Relaxed structures: amorphous Al0.8Ga0.2O1.09N0.27 on GaN

The learned potential PET-MAD made the insulator by melting and quenching. DFT then relaxed each cell, the stacks only partly.

A cell of the glass alone (Al44Ga11N15O60), relaxed in r2SCAN:
130
Lattice="12.0464 0.4052 -0.0217 0.4052 11.1312 0.2379 -0.0217 0.2379 11.5637" pbc="T T T"
O 0.364 2.15 0.074
Al 11.285 3.944 0.223
O 11.774 5.659 0.249
Ga 3.952 1.044 0.281
Al 8.113 10.794 0.254
O 3.518 2.823 0.375
O 9.63 3.391 0.412
O 8.049 1.335 0.483
O 9.678 9.739 0.464
O 3.869 5.225 0.61
Al 11.449 9.592 0.554
O 7.649 7.614 0.854
O 7.105 5.048 0.961
O 2.338 7.664 1.141
Ga 0.027 0.711 1.161
Al 6.162 8.419 1.239
N 6.78 10.095 1.349
Al 3.932 6.837 1.384
Ga 9.074 8.42 1.748
Ga 9.192 2.148 1.772
Al 3.859 3.855 1.796
O 4.06 0.465 2.024
Al 11.523 5.996 2.004
O 10.143 7.029 2.014
N 10.585 1.036 2.213
O 11.646 4.144 2.184
O 11.993 9.511 2.279
O 1.417 1.129 2.37
Al 6.874 4.352 2.481
O 5.333 3.324 2.618
O 5.139 7.676 2.58
O 2.344 3.686 2.72
Al 1.469 8.225 2.775
Al 5.973 10.823 2.812
O 8.217 3.253 2.931
Al 0.852 2.734 3.008
O 3.735 5.729 2.984
N 0.821 6.388 2.97
O 2.952 9.409 3.076
O 9.296 9.705 3.166
O 6.636 0.871 3.339
Al 10.923 10.582 3.324
Al 3.08 11.241 3.443
Al 2.121 5.251 3.464
O 6.461 5.338 3.916
Al 4.372 8.694 3.915
Ga 5.433 2.176 4.145
Al 4.926 6.095 4.233
Ga 8.241 10.8 4.332
N 5.601 9.884 4.412
O 8.956 1.121 4.633
Al 8.464 2.796 4.617
N 3.901 1.169 4.688
O 1.293 8.278 4.675
Al 0.487 6.709 4.794
N 0.855 2.796 4.852
O 2.058 11.062 4.978
O 4.124 7.443 5.116
N 11.231 10.309 5.124
O 1.829 5.496 5.202
O 9.795 3.779 5.272
Ga 10.211 8.696 5.35
Ga 2.241 1.625 5.432
N 6.74 2.946 5.404
N 10.849 7.001 5.4
Al 0.963 9.803 5.53
Al 6.587 4.806 5.808
O 4.802 5.262 5.848
O 8.121 5.872 5.799
Al 11.345 3.081 5.867
N 8.782 9.8 5.869
Al 4.878 10.735 5.944
Al 9.945 5.494 5.986
Al 1.439 4.101 6.261
Al 10.097 11.396 6.354
O 11.108 1.469 6.476
Al 3.72 6.528 6.716
Ga 6.72 1.637 6.778
Ga 7.302 9.56 6.822
O 2.554 2.737 6.93
N 11.79 4.527 6.919
O 3.805 9.836 6.99
O 8.433 1.176 7.206
N 6.262 11.007 7.224
O 1.083 9.922 7.299
O 2.296 7.485 7.467
O 2.529 5.111 7.595
Ga 7.97 6.354 7.608
O 6.704 5.009 7.677
O 9.615 5.694 7.811
O 7.273 8.075 7.904
Al 2.542 9.173 7.947
Al 12.165 11.617 8.053
O 4.787 6.891 8.215
O 10.606 10.756 8.206
O 5.813 1.93 8.334
Al 3.116 3.587 8.346
Al 11.119 5.139 8.464
Al 1.623 6.291 8.602
Al 8.948 0.576 8.787
Al 5.645 5.44 8.995
O 11.936 6.65 9.027
N 0.752 0.889 9.052
Al 5.915 8.001 9.054
Al 6.225 11.322 9.223
N 4.482 4.144 9.473
O 5.455 9.643 9.61
O 1.989 3.514 9.715
O 9.594 1.78 9.784
Al 5.74 2.822 9.833
Al 0.526 2.482 9.854
O 11.269 4.114 9.857
N 2.432 9.117 9.873
O 7.906 11.038 9.946
O 6.559 6.623 10.024
O 7.221 3.6 10.177
O 2.279 6.237 10.254
Al 1.776 10.816 10.448
O 5.25 1.237 10.553
O 9.356 6.654 10.593
Al 11.044 6.982 10.616
Al 4.056 9.512 10.72
Al 8.607 2.77 10.775
Al 3.155 4.539 10.773
Al 1.735 7.771 11.023
O 11.979 8.454 11.125
O 3.355 11.051 11.303
Al 7.809 6.376 11.391
O 4.755 8.226 11.719
O 0.571 10.658 11.742

A cell of the glass alone (Al44Ga11N15O60), relaxed in r2SCAN:
130
Lattice="11.8214 -0.0655 0.0818 -0.0655 12.0295 -0.2773 0.0818 -0.2773 11.8273" pbc="T T T"
Al 4.687 10.063 -0.13
Al 9.218 7.304 -0.023
O 8.204 5.798 0.092
O 11.024 6.012 0.058
O 3.124 7.121 0.1
O 0.092 10.817 0.142
Al 7.17 9.338 0.332
O 3.565 2.67 0.384
N 6.334 3.796 0.501
O 1.452 0.96 0.562
O 9.621 0.199 0.737
N 3.736 11.497 0.701
Ga 1.801 2.778 0.879
O 5.556 8.771 0.933
N 1.749 9.183 1.087
Al 1.624 11.287 1.059
Al 11.662 9.182 1.157
Al 2.441 7.461 1.64
O 7.843 10.264 1.579
O 8.802 7.561 1.706
Al 8.201 5.733 1.906
Ga 11.366 6.219 1.855
Al 9.193 11.255 1.857
O 1.372 5.956 2.045
Ga 6.356 3.286 2.193
O 10.394 10.065 2.273
O 5.928 1.382 2.425
O 9.918 5.255 2.392
Al 5.473 7.719 2.38
Al 4.652 0.074 2.49
O 1.116 3.091 2.547
O 11.352 7.89 2.504
O 7.979 3.94 2.777
O 6.761 6.47 2.787
O 3.775 7.466 2.864
Al 9.726 8.522 2.922
O 1.346 0.139 2.985
O 5.695 11.083 3.181
Al 1.262 4.708 3.296
O 8.77 0.225 3.548
O 5.104 3.672 3.502
Al 9.628 3.933 3.511
Ga 7.001 0.391 3.635
Al 0.393 1.692 3.621
O 10.528 2.373 3.725
O 3.786 0.78 3.905
O 6.02 8.494 3.915
O 11.647 4.931 4.287
Al 7.355 7.407 4.318
Al 4.817 2.149 4.4
O 2.514 4.867 4.419
Al 2.197 0.241 4.536
N 8.952 8.246 4.539
Al 3.471 7.957 4.601
Al 5.455 10.013 4.568
O 11.264 0.175 4.844
Al 9.79 1.076 4.765
Ga 4.349 4.772 4.785
N 3.727 9.749 4.879
O 6.301 1.417 5.013
O 1.582 1.895 4.996
O 9.171 4.705 5.074
O 1.804 7.552 5.068
O 4.108 3.079 5.686
Al 10.739 5.277 5.684
N 4.122 6.424 5.652
O 1.556 11.308 5.656
O 6.949 6.486 5.801
Al 2.279 5.919 5.909
O 6.498 10.485 5.945
Al 11.576 11.063 5.917
O 8.839 1.706 5.988
Al 7.957 5.102 6.245
Al 9.768 8.318 6.168
O 11.423 9.186 6.2
Al 2.502 2.729 6.344
Al 7.238 2.048 6.367
Al 2.959 10.439 6.353
Al 1.058 8.22 6.561
O 6.924 3.731 6.661
O 10.263 6.696 6.651
O 2.027 4.321 6.916
Al 5.394 6.72 6.954
O 11.051 4.403 7.136
O 10.409 11.566 7.055
O 1.122 6.563 7.187
Al 6.939 9.263 7.321
Al 5.844 11.522 7.272
O 2.305 9.165 7.408
O 2.755 1.663 7.63
N 5.424 8.375 7.64
O 8.595 8.659 7.581
O 6.486 1.147 7.683
N 4.086 11.188 7.661
Al 0.726 4.952 7.895
O 8.413 5.239 7.984
O 5.491 5.52 8.147
Al 10.127 5.663 8.286
Al 6.778 4.473 8.381
O 6.847 10.64 8.439
Ga 4.041 9.311 8.456
Al 3.576 0.737 8.783
Ga 9.9 -0.222 8.978
Al 6.762 1.594 9.41
O 10.026 7.091 9.445
Al 9.05 8.541 9.41
N 11.611 5.143 9.486
N 6.844 3.38 9.768
N 9.372 10.257 9.876
N 8.246 0.671 9.954
O 1.197 7.811 10.014
Al 7.617 10.989 9.986
O 2.422 0.444 10.083
N 4.989 1.235 10.088
N 11.109 0.442 10.32
Al 11.61 6.847 10.445
O 3.74 9.227 10.35
Al 0.908 1.084 10.727
Ga 11.151 4.008 10.926
O 8.097 8.094 10.931
Ga 5.248 2.923 11.079
Al 2.421 8.178 11.136
O 6.41 10.296 11.118
Al 10.625 10.975 11.106
Ga 9.574 1.365 11.172
O 0.822 2.864 11.204
Al 7.887 3.895 11.279
N 9.573 3.158 11.379
Ga 3.752 0.608 11.482
O 10.758 8.116 11.667

A cell of the glass alone (Al44Ga11N15O60), relaxed in r2SCAN:
130
Lattice="11.8046 0.0353 -0.0129 0.0353 11.192 0.0241 -0.0129 0.0241 11.6854" pbc="T T T"
O 10.269 1.243 0.225
O 7.831 3.189 0.27
O 5.759 9.821 0.288
Al 1.144 7.193 0.544
Al 8.223 4.903 0.627
Ga 3.74 5.688 0.631
O 10.027 4.903 0.839
Al 6.09 0.255 0.902
O 10.373 10.058 0.874
Al 8.801 1.89 0.983
Al 1.838 3.119 1.037
Al 11.455 0.229 1.108
Ga 5.417 8.181 1.24
Al 10.278 8.322 1.164
O 2.88 10.611 1.221
O 7.737 0.553 1.292
O 2.28 6.334 1.654
O 4.697 4.806 1.937
O 11.789 7.671 1.877
O 3.087 2.287 2.091
O 0.877 4.08 2.23
O 7.505 5.407 2.183
O 8.985 7.97 2.156
O 5.092 0.374 2.35
Al 3.276 0.492 2.433
O 0.391 1.012 2.44
O 9.337 2.829 2.394
Ga 10.726 4.213 2.451
Al 4.092 3.47 2.95
Al 7.859 7.049 2.933
N 6.041 7.513 2.859
Al 1.768 5.379 3.105
Al 5.912 5.433 3.051
Al 0.315 8.037 3.548
Al 5.957 0.356 3.866
O 5.55 3.683 3.902
O 0.284 9.745 3.87
Al 8.558 2.559 3.96
O 3.074 4.501 4.034
Ga 0.764 0.34 4.08
O 2.636 0.266 4.109
O 7.235 1.48 4.122
N 10.743 4.999 4.114
O 1.5 6.834 4.1
O 6.281 9.962 4.508
O 8.312 6.626 4.598
Al 5.56 8.121 4.619
O 10.861 7.956 4.739
O 4.855 1.413 4.785
O 10.016 2.124 4.767
O 5.663 5.957 4.819
O 3.866 8.295 4.822
Al 10.041 6.468 4.928
O 9.126 10.158 5.048
Al 10.784 9.745 5.233
Al 6.261 2.585 5.313
N 7.967 3.753 5.311
Al 4.388 4.806 5.381
Al 2.654 7.258 5.357
Ga 9.981 3.982 5.536
Al 7.624 9.63 5.641
N 11.786 0.25 5.794
Ga 3.595 0.535 5.772
Ga 7.316 5.439 5.863
O 6.716 8.131 6.052
Ga 10.343 1.323 6.332
O 3.38 5.911 6.304
O 5.173 3.646 6.457
O 10.13 5.944 6.608
O 2.323 1.609 6.758
O 1.684 7.552 6.814
O 6.367 1.486 6.926
O 10.817 3.146 6.97
O 10.808 9.351 7.006
N 4.328 10.685 7.15
Al 1.038 0.441 7.277
O 7.581 10.132 7.379
Al 0.551 8.654 7.534
Al 6.061 11.061 7.577
N 6.955 5.768 7.677
O 9.45 0.635 7.781
Ga 7.145 7.609 7.832
Al 5.723 2.802 7.929
Al 2.938 6.64 7.878
O 1.575 10.043 7.882
Al 10.221 6.756 8.149
Al 9.435 9.893 8.134
Al 2.293 2.471 8.333
Al 3.289 9.89 8.394
Al 11.18 3.797 8.533
N 8.884 8.01 8.527
O 3.529 8.18 8.648
O 0.927 1.357 8.806
O 1.202 3.913 8.817
O 11.679 7.691 8.76
Al 8.783 1.777 9.03
N 4.074 2.488 9.033
N 7.297 2.965 9.014
O 10.549 5.303 9.214
Ga 7.349 4.937 9.303
N 3.571 5.697 9.267
O 6.065 8.124 9.437
O 5.857 10.987 9.365
O 10.341 2.584 9.526
O 10.411 10.115 9.749
Al 4.49 7.238 9.864
Al 4.491 0.858 9.954
O 3.261 10.789 10.025
Al 4.104 4.148 10.061
O 8.287 0.747 10.329
Al 11.486 8.686 10.265
Al 6.441 9.615 10.337
Ga 11.689 1.623 10.428
Al 8.63 7.687 10.371
Al 1.442 4.52 10.522
O 5.755 4.304 10.586
N 8.24 5.88 10.724
Al 6.623 2.758 10.76
O 8.078 9.324 10.89
Al 10.465 5.806 11.005
Al 9.298 10.697 11.141
O 0.504 5.812 11.227
N 10.284 7.632 11.18
N 1.28 8.674 11.16
O 5.482 1.46 11.348
O 0.709 3.002 11.335
O 0.734 0.247 11.404
Al 2.12 10.254 11.399
N 2.941 4.155 11.533
N 4.523 7.245 11.673

A cell of the glass alone (Al44Ga11N15O60), relaxed in r2SCAN:
130
Lattice="11.4772 0.1126 -0.0057 0.1126 11.9072 0.0188 -0.0057 0.0188 11.6668" pbc="T T T"
O 4.455 6.072 0.03
O 9.326 0.573 0.363
O 5.113 10.598 0.446
O 6.868 0.879 0.474
O 4.107 1.069 0.461
O 8.074 10.14 0.548
O 0.857 1.139 0.62
Al 11.04 11.869 0.684
Ga 7.496 6.424 0.826
O 8.789 3.028 0.943
O 9.351 5.949 0.887
Al 3.53 11.379 0.96
Al 3.617 2.605 1.125
N 2.49 8.684 1.199
Al 1.899 7.011 1.37
Al 8.046 11.625 1.407
O 0.248 4.321 1.565
Al 4.619 5.377 1.627
O 11.025 10.407 1.564
O 4.777 3.614 2.037
Al 10.739 5.976 1.963
O 0.288 7.295 2.056
Ga 0.826 2.364 2.211
Al 5.362 10.202 2.202
O 3.016 5.923 2.305
N 6.354 5.933 2.272
Al 9.246 2.261 2.6
O 2.628 2.396 2.556
Al 11.43 9.184 2.701
N 3.673 10.948 2.689
O 6.71 11.115 2.7
O 8.47 0.689 2.828
O 5.053 8.607 2.801
Al 2.922 9.19 2.978
N 10.919 1.718 3.053
Ga 6.963 4.404 3.282
O 9.893 6.161 3.436
Al 5.944 7.319 3.563
O 1.31 9.732 3.661
Al 4.196 2.979 3.76
N 8.491 3.47 3.79
O 10.169 8.777 3.93
Al 2.964 6.052 4.1
Al 7.516 11.905 4.055
O 2.703 7.817 4.226
Al 3.305 11.888 4.232
O 7.469 7.759 4.332
O 3.357 4.353 4.519
Ga 9.736 4.654 4.495
O 4.779 6.404 4.511
Al 11.239 0.9 4.672
N 5.938 3.723 4.664
Al 9.254 7.408 4.673
N 4.113 1.476 4.775
O 8.027 10.503 4.946
N 1.554 0.476 5.095
O 6.916 1.221 5.129
O 11.273 3.893 5.122
O 10.983 11.07 5.051
Al 9.71 9.947 5.237
O 3.418 10.435 5.336
Al 1.285 10.524 5.291
Al 4.842 4.897 5.391
O 1.69 6.028 5.621
Al 7.307 2.889 5.687
O 9.298 6.007 5.723
Al 7.33 8.976 5.704
Al 2.136 7.725 5.903
Al 2.605 1.731 6.041
O 10.186 1.363 6.056
Al 5.354 1.153 6.176
Al 0.934 4.528 6.327
N 9.058 8.677 6.382
N 5.715 8.685 6.47
O 1.308 9.179 6.536
Al 4.592 10.118 6.6
Ga 10.324 3.054 6.726
O 1.951 3.178 6.721
O 8.555 3.77 6.692
O 5.824 11.375 6.799
O 4.8 5.362 7.019
O 3.778 1.151 7.246
O 6.249 2.382 7.195
Al 9.304 5.428 7.351
O 3.167 7.797 7.387
Ga 5.068 7.291 7.454
N 11.009 4.67 7.64
Al 9.975 0.571 7.725
O 11.154 11.136 7.981
O 8.336 0.203 8.06
Al 2.278 9.199 8.103
Al 8.847 8.459 8.183
O 3.545 10.449 8.153
Ga 6.933 11.239 8.364
O 10.472 2.109 8.501
N 8.639 6.654 8.474
Al 3.815 0.241 8.706
Al 4.677 4.896 8.691
O 7.397 9.503 8.936
Al 6.221 2.161 8.964
Al 11.092 3.614 9.136
N 5.515 6.496 9.153
O 4.759 3.231 9.325
O 3.038 5.032 9.318
N 5.544 0.382 9.463
Al 11.186 10.263 9.454
O 1.292 9.223 9.588
O 9.799 9.159 9.646
O 2.65 1.249 9.672
Ga 7.367 6.32 9.69
Al 2.931 3.146 9.813
O 1.154 3.303 9.908
O 7.604 2.488 9.965
O 3.474 8.033 10.303
Al 3.061 6.247 10.556
O 11.54 11.55 10.627
Al 1.443 0.49 10.727
O 10.49 4.314 10.652
Ga 5.274 7.579 10.733
Ga 8.146 9.284 10.703
O 7.484 5.063 11.098
Al 2.359 9.213 11.136
N 7.099 7.728 11.166
O 2.582 10.988 11.213
Al 5.509 0.243 11.304
Al 8.19 1.809 11.418
Ga 0.893 4.334 11.462
O 1.576 6.129 11.486
O 2.846 3.584 11.598
Al 9.064 4.48 11.603

A cell of the glass alone (Al44Ga11N15O60), relaxed in r2SCAN:
130
Lattice="11.7805 0.0507 -0.1022 0.0507 11.8821 -0.0776 -0.1022 -0.0776 11.8641" pbc="T T T"
Ga 9.958 5.731 -0.061
N 8.684 7.135 -0.001
Al 2.156 8.786 0.056
Al 7.419 3.546 0.248
Al 3.43 4.404 0.213
O 2.302 10.557 0.277
Al 4.086 10.835 0.385
O 6.839 0.062 0.545
Al 10.435 1.173 0.498
Al 5.574 1.597 0.567
O 11.333 2.739 0.619
O 9.005 4.123 0.701
O 11.571 11.71 0.682
Al 1.347 2.495 0.79
N 5.749 6.902 0.762
O 0.199 8.961 1.085
O 2.268 7.419 1.208
N 9.209 9.763 1.169
O 4.282 0.615 1.34
O 11.094 6.179 1.383
Al 10.943 10.281 1.52
O 6.533 2.769 1.632
Al 0.558 7.369 1.592
Ga 7.528 10.642 1.697
Al 10.143 3.337 1.807
Ga 8.6 7.999 1.84
N 3.579 4.992 1.932
Al 5.308 8.342 1.875
O 4.703 10.014 1.907
O 9.769 1.606 2.152
O 6.963 8.868 2.161
Ga 5.217 5.817 2.265
N 2.102 2.361 2.391
Al 3.46 1.251 2.851
Al 2.705 6.478 2.881
O 10.944 10.976 3.103
Al 2.98 3.748 3.152
O 10.262 4.329 3.186
Al 10.971 6.092 3.222
O 0.858 6.909 3.244
O 6.694 11.512 3.239
O 9.408 7.094 3.271
N 4.456 7.366 3.266
Al 6.141 3.044 3.369
O 6.359 4.826 3.407
O 4.442 2.692 3.537
Al 5.037 10.787 3.51
Al 10.552 0.806 3.571
O 3.779 0.013 4
O 2.342 5.074 4.195
O 8.45 9.445 4.261
O 9.204 0.311 4.633
O -0.028 1.524 4.561
O 7.204 2.194 4.557
Ga 9.894 10.391 4.557
Al 7.478 0.411 4.67
Al 8.7 7.827 4.812
O 11.287 5.594 4.937
O 7.009 7.154 4.929
Al 5.283 7.866 4.881
Al 10.068 4.351 4.966
Al 6.828 5.405 5.033
O 5.295 9.7 4.96
O 8.399 4.715 5.369
Al 1.2 5.324 5.574
O 11.128 10.219 5.79
O 9.905 2.888 5.904
Al 11.555 2.171 6.042
Al 7.995 3.036 6.042
O 9.908 7.738 5.999
O 6.071 4.213 6.079
O 7.16 11.541 6.188
O 0.681 3.668 6.347
O 1.262 7.12 6.274
N 4.613 7.066 6.358
Al 5.764 10.456 6.534
Ga 11.504 8.286 6.661
O 3.348 2.72 6.819
O 2.697 5.163 6.849
Al 2.892 6.968 6.935
Ga 4.518 4.311 7.003
Al 11.416 11.163 7.23
O 0.216 0.906 7.424
O 7.831 2.035 7.41
O 4.723 11.639 7.446
Al 8.03 0.368 7.72
Al 3.882 1.352 7.698
Ga 1.88 3.627 7.738
N 6.13 9.185 7.799
O 0.59 9.67 7.812
O 9.717 11.507 7.986
Ga 5.228 7.593 8.094
O 11.171 7.756 8.494
O 3.343 7.273 8.655
N 4.499 4.451 8.84
O 2.688 1.008 8.924
O 5.102 1.805 8.963
O 0.796 2.859 9.103
Al 5.33 0.067 9.219
Al 0.936 1.046 9.236
O 1.526 5.27 9.244
Ga 7.04 9.741 9.228
N 7.17 11.643 9.205
Al 3.267 5.645 9.357
Al 0.023 9.255 9.443
Ga 0.154 6.588 9.745
N 0.205 11.275 9.765
Al 10.142 11.376 9.763
O 5.796 7.113 9.934
Al 5.39 3.329 10.013
O 10.083 9.59 10.157
Al 0.604 4.109 10.355
N 10.98 5.271 10.429
O 1.042 8.212 10.525
Al 3.274 1.393 10.643
O 4.443 11.733 10.672
Al 7.608 0.531 10.924
O 7.322 9.271 10.883
N 9.357 0.681 10.96
O 6.772 2.125 11.041
O 6.647 4.656 11.017
O 3.509 5.824 11.072
Al 4.523 7.256 11.215
N 1.571 1.268 11.251
Al 6.88 6.437 11.268
Al 8.945 8.89 11.32
N 4.263 2.789 11.439
Al 0.976 11.513 11.443
O 3.864 8.838 11.529
O 1.619 3.954 11.78

A cell of the glass alone (Al44Ga11N15O60), relaxed in r2SCAN:
130
Lattice="12.1337 -0.1594 0.0957 -0.1594 11.5175 0.1353 0.0957 0.1353 11.6654" pbc="T T T"
O 8.913 3.068 0.565
N 0.534 8.927 0.596
N 4.411 1.204 0.758
O 3.075 3.753 0.82
Ga 6.001 2.252 0.927
O 1.26 2.238 0.987
Al 10.033 4.531 0.999
O 10.613 0.953 1.117
O 1.415 5.874 1.134
O 9.802 9.285 1.115
O 6.13 9.901 1.137
Al 1.172 4.144 1.231
Ga 0.19 7.218 1.288
Al 2.947 2.042 1.437
Al 4.441 4.878 1.416
O 11.495 3.628 1.511
O 10.637 6.256 1.495
O 7.314 1.01 1.617
N 5.888 3.867 1.749
N 2.478 10.357 1.73
Al 11.847 1.918 1.839
Ga 9.003 1.717 1.902
Ga 3.905 11.326 2.246
Al 1.051 9.486 2.371
Al 6.75 10.923 2.369
O 8.769 4.921 2.46
O 3.704 5.937 2.63
O 7.992 7.807 2.6
Al 9.227 9.117 2.702
Al 7.077 4.491 2.918
Ga 9.496 6.569 2.912
O 1.424 4.32 3.038
Al 1.935 6.097 3.001
O 3.171 1.403 3.079
N 0.951 7.698 3.056
O 8.283 10.492 3.292
O 0.173 1.794 3.418
O 6.234 5.925 3.403
O 11.968 10.106 3.534
O 5.321 11.006 3.453
N 9.254 1.957 3.679
Al 6.814 7.482 3.831
N 10.1 7.992 4.083
Al 4.553 6.118 4.159
Al 12.089 0.061 4.343
Al 0.738 3.314 4.271
Al 11.925 7.986 4.494
O 7.024 3.802 4.598
O 5.234 7.7 4.649
Al 7.855 2.287 4.832
Ga 2.899 1.362 4.873
O 2.452 6.031 4.853
Al 8.746 11.373 4.853
O 4.535 4.5 5.028
O 1.449 0.218 5.241
Al 10.358 2.318 5.153
N 7.356 0.646 5.295
O 2.15 3.022 5.332
O 11.541 3.538 5.321
Ga 5.656 11.209 5.341
N 10.647 0.46 5.447
O 7.635 7.558 5.426
O 12.041 6.501 5.57
Al 2.941 4.545 5.728
O 0.829 8.943 5.705
O 4.449 1.031 5.773
Al 9.24 8.215 5.755
Al 6.033 4.331 5.983
Al 1.657 7.291 6.043
O 9.046 9.922 6.01
O 8.979 2.888 6.148
Al 6.059 7.772 6.331
O 3.231 7.798 6.545
N 5.493 9.704 6.471
Al 1.099 10.45 6.572
O 5.7 5.935 6.784
Al 3.793 9.275 7.085
Al 11.459 6.257 7.207
Ga 10.037 11.076 7.217
O 10.159 7.586 7.257
N 6.312 3.076 7.405
O 3.07 4.962 7.395
Ga 4.972 1.732 7.457
O 2.57 10.476 7.463
Al 8.275 2.55 7.69
O 0.97 6.787 7.701
O 8.921 0.875 7.95
O 11.913 10.549 7.851
O 6.805 8.108 8.02
Al 4.663 5.465 8.276
Al 6.049 9.713 8.271
O 10.98 5.069 8.447
Al 2.065 5.824 8.649
N 4.175 0.955 8.848
O 4.377 9.349 8.778
O 9.328 9.966 8.767
Al 9.864 8.285 8.917
N 8.439 3.655 9.218
O 3.597 6.634 9.175
Al 3.337 10.775 9.201
O 6.226 5.636 9.298
Ga 6.341 3.712 9.395
O 4.381 3.994 9.426
Al 0.149 10.26 9.426
Al 8.353 11.313 9.428
Al 9.502 5.152 9.472
O 8.826 6.895 9.546
Al 7.042 7.146 9.464
O 6.752 10.701 9.497
Al 11.896 4.111 9.985
N 1.524 4.771 10.046
O 11.256 8.632 9.969
O 1.817 10.252 10.023
O 11.478 2.443 10.206
Ga 4.987 1.048 10.542
O 9.113 0.867 10.588
Al 4.351 7.225 10.649
O 6.002 7.998 10.642
N 6.524 2.275 10.679
Al 8.368 2.512 10.703
Al 3.244 4.501 10.693
O 11.43 11.014 10.784
O 10.52 4.954 10.911
O 4.213 10.754 10.888
Al 10.854 1.051 10.974
O 4.328 5.736 11.505
Al 5.301 9.488 11.479
O 3.705 8.49 11.62
Al 11.174 9.441 11.682
Al 2.396 9.728 11.725
